Relaxed point defects in SmOs2Si2 (I4/mmm)

Each is one defect in a periodic cell, named by the atoms that it adds and removes. Nearby atoms may have rearranged, and its site needn't be the most stable one. Unless it was free, the lattice is the bulk crystal's, which may come from another functional.

One interstitial H atom (HOs4Si4Sm2), relaxed in r2SCAN with the lattice free:
11
Lattice="0 0 9.7159 2.1048 -2.1122 -14.5738 4.2044 4.219 0" pbc="T T T"
Sm 6.236 2.043 -14.499
Os 2.107 -0.099 -7.268
Os 4.209 2.011 -7.285
Os 4.209 2.011 -2.356
Os 2.107 -0.099 -2.319
H 2.107 -0.099 -0.648
Si 2.083 2.021 1.33
Si 4.225 4.062 3.609
Sm 2.182 1.979 4.933
Si 4.231 4.113 6.188
Si 2.088 2.072 8.467
